Relaxed point defects in Ti7ZrN8 (Fm-3m)

Each is one defect in a periodic cell, named by the atoms that it adds and removes. Nearby atoms may have rearranged, and its site needn't be the most stable one. Unless it was free, the lattice is the bulk crystal's, which may come from another functional.

One N vacancy (N47Ti42Zr6), relaxed in r2SCAN:
95
Lattice="8.5689 4.2844 -4.2844 4.2844 -8.5689 -4.2844 -8.5689 4.2844 -4.2844" pbc="T T T"
Ti 4.288 0.001 -12.844
N 4.291 0.009 -10.763
Ti 0.002 -2.142 -10.701
Ti 4.283 -2.132 -10.709
Ti 6.424 -0.097 -10.714
Ti 2.155 -0.005 -10.711
N 2.133 2.142 -10.711
Ti 4.19 2.146 -10.715
Ti -2.14 -2.143 -8.666
N -2.195 -4.278 -8.564
Zr -0.007 -4.275 -8.565
N 6.373 -4.28 -8.564
N 4.277 -2.191 -8.566
N -0.006 -2.088 -8.559
Ti 2.13 -2.141 -8.574
Ti 6.424 -2.133 -8.564
N 8.574 -2.092 -8.57
N -2.088 -0.006 -8.563
Ti -0.008 -0.004 -8.565
N 2.092 -0.001 -8.568
Zr 4.293 0.006 -8.575
N 6.48 0.006 -8.575
N 0.006 2.087 -8.57
Ti 2.155 2.142 -8.564
N 4.291 2.194 -8.578
Zr -0.005 4.285 -8.562
N 2.194 4.289 -8.573
Ti 4.288 4.275 -8.57
N 0.001 6.481 -8.574
Ti 6.424 2.145 -8.472
N 4.279 -4.285 -6.479
N -0.006 -0.009 -6.481
N 8.574 0.001 -6.477
N -4.286 4.28 -6.477
N 4.285 4.289 -6.481
Ti -0.003 -6.413 -6.422
Ti 4.287 -6.422 -6.416
N -0.005 -4.276 -6.377
Ti 2.13 -4.284 -6.42
Ti 6.429 -4.279 -6.415
N 8.575 -4.283 -6.372
Ti 0.095 -2.145 -6.423
N 2.152 -2.141 -6.428
Ti 4.274 -2.147 -6.422
N 6.427 -2.142 -6.426
Ti 8.579 -2.137 -6.431
Ti -6.412 0 -6.432
N -4.278 -0.007 -6.372
Ti 2.13 0.005 -6.428
N 4.277 -0.003 -6.378
Ti 6.424 -0.005 -6.436
Ti -2.14 0.098 -6.426
Ti -4.282 2.132 -6.431
Ti 0.002 2.132 -6.426
Ti 4.283 2.14 -6.437
N 6.424 2.139 -6.416
N -2.139 2.154 -6.43
N 2.142 2.152 -6.418
Ti -2.147 4.269 -6.425
N -0.001 4.284 -6.373
Ti 2.144 4.301 -6.427
N -2.142 6.418 -6.437
N 2.14 6.416 -6.423
N 4.291 -6.482 -4.278
Ti 2.157 -6.422 -4.285
Ti -0.01 -4.28 -4.289
N 2.092 -4.284 -4.285
Zr 4.298 -4.291 -4.278
N -0.005 -2.192 -4.293
Ti 6.429 -2.154 -4.29
Ti 2.13 -2.149 -4.285
N 4.279 -2.09 -4.284
N -2.195 -0.005 -4.291
Zr -0.007 -0.004 -4.294
N 2.193 -0.004 -4.281
Ti 4.292 0.01 -4.284
N 6.373 -0.005 -4.288
N -4.284 2.092 -4.285
Ti -2.142 2.135 -4.285
Ti 2.138 2.14 -4.269
N 4.284 2.088 -4.284
Ti 6.429 2.143 -4.301
Ti -6.428 2.152 -4.284
N -0.001 2.192 -4.28
N -2.091 4.281 -4.28
Ti 0.007 4.284 -4.294
Zr 4.28 4.278 -4.285
N 6.479 4.289 -4.289
Ti -0.003 -2.147 -2.156
Ti -2.143 0 -2.152
N 2.145 2.145 -2.154
N 2.142 -2.143 -2.142
N 0 0 -2.092
Ti 2.143 0.001 -2.135
N -2.143 2.142 -2.141
